Relaxed structures: Fm-3m LaSe(100) on Fm-3m Pd(100)

2 cells of LaSe(100) on 5 of Pd(100), with [010] along [01-3]; the film is strained by +1.3% and +1.3% in the plane and −0.2% along its normal. The learned potential PET-MAD placed the film on the substrate, for up to three pairs of terminations. DFT then relaxed up to 6 Å on each side of the interface, with the rest of the substrate held and the rest of the film rigid, and the same atoms of each slab alone.

The interface (8 La, 30 Pd and 8 Se atoms), relaxed in r2SCAN+rVV10:
46
Lattice="2.7557 5.5115 0 -5.5115 2.7557 0 0 0 34.56" pbc="T T F"
Pd -1.376 1.379 6.568
Pd -4.132 4.134 6.568
Pd -1.376 4.134 6.568
Pd 1.38 4.134 6.568
Pd -1.376 6.89 6.568
Pd -5.511 2.756 8.487
Pd -2.755 2.756 8.487
Pd 0.001 2.756 8.487
Pd -2.755 5.512 8.487
Pd 0.001 5.512 8.487
Pd -1.377 1.379 10.419
Pd -4.132 4.135 10.419
Pd -1.377 4.135 10.419
Pd 1.379 4.135 10.419
Pd -1.377 6.891 10.419
Pd -5.505 2.759 12.348
Pd -2.759 2.755 12.348
Pd 0.005 2.751 12.357
Pd -2.754 5.512 12.354
Pd -0.001 5.518 12.359
Pd -1.372 1.38 14.298
Pd -4.132 4.091 14.347
Pd -1.417 4.13 14.274
Pd 1.418 4.133 14.273
Pd -1.377 6.939 14.338
Pd 0.003 2.776 16.193
Pd -0.001 5.496 16.167
Pd -2.751 5.514 16.303
Pd -2.724 2.798 16.459
Pd 2.728 5.469 16.453
La 0.835 2.013 18.471
La -0.725 6.164 18.485
Se -1.981 3.331 18.928
Se 2.086 4.842 18.929
Se 0.756 2.029 21.772
Se -0.649 6.146 21.773
La -2.013 3.381 21.882
La 2.12 4.795 21.883
La 0.744 2.021 24.904
Se -2.014 3.4 24.864
Se 2.119 4.778 24.864
La -0.634 6.154 24.904
La -2.013 3.4 27.752
La 2.121 4.777 27.752
Se 0.745 2.023 28.035
Se -0.633 6.156 28.035

The strained slab of Fm-3m LaSe(100) alone (8 La and 8 Se atoms), relaxed in r2SCAN+rVV10:
16
Lattice="2.7557 5.5115 0 -5.5115 2.7557 0 0 0 22.4" pbc="T T F"
Se -2.008 3.404 6.545
Se 2.127 4.781 6.544
La 0.747 2.025 6.829
La -0.631 6.158 6.827
Se 0.744 2.025 9.719
La -2.012 3.401 9.673
La 2.127 4.777 9.673
Se -0.632 6.156 9.72
La 0.746 2.021 12.725
Se -2.012 3.4 12.685
Se 2.121 4.778 12.685
La -0.632 6.154 12.725
La -2.011 3.4 15.574
La 2.123 4.777 15.574
Se 0.747 2.023 15.856
Se -0.631 6.156 15.856
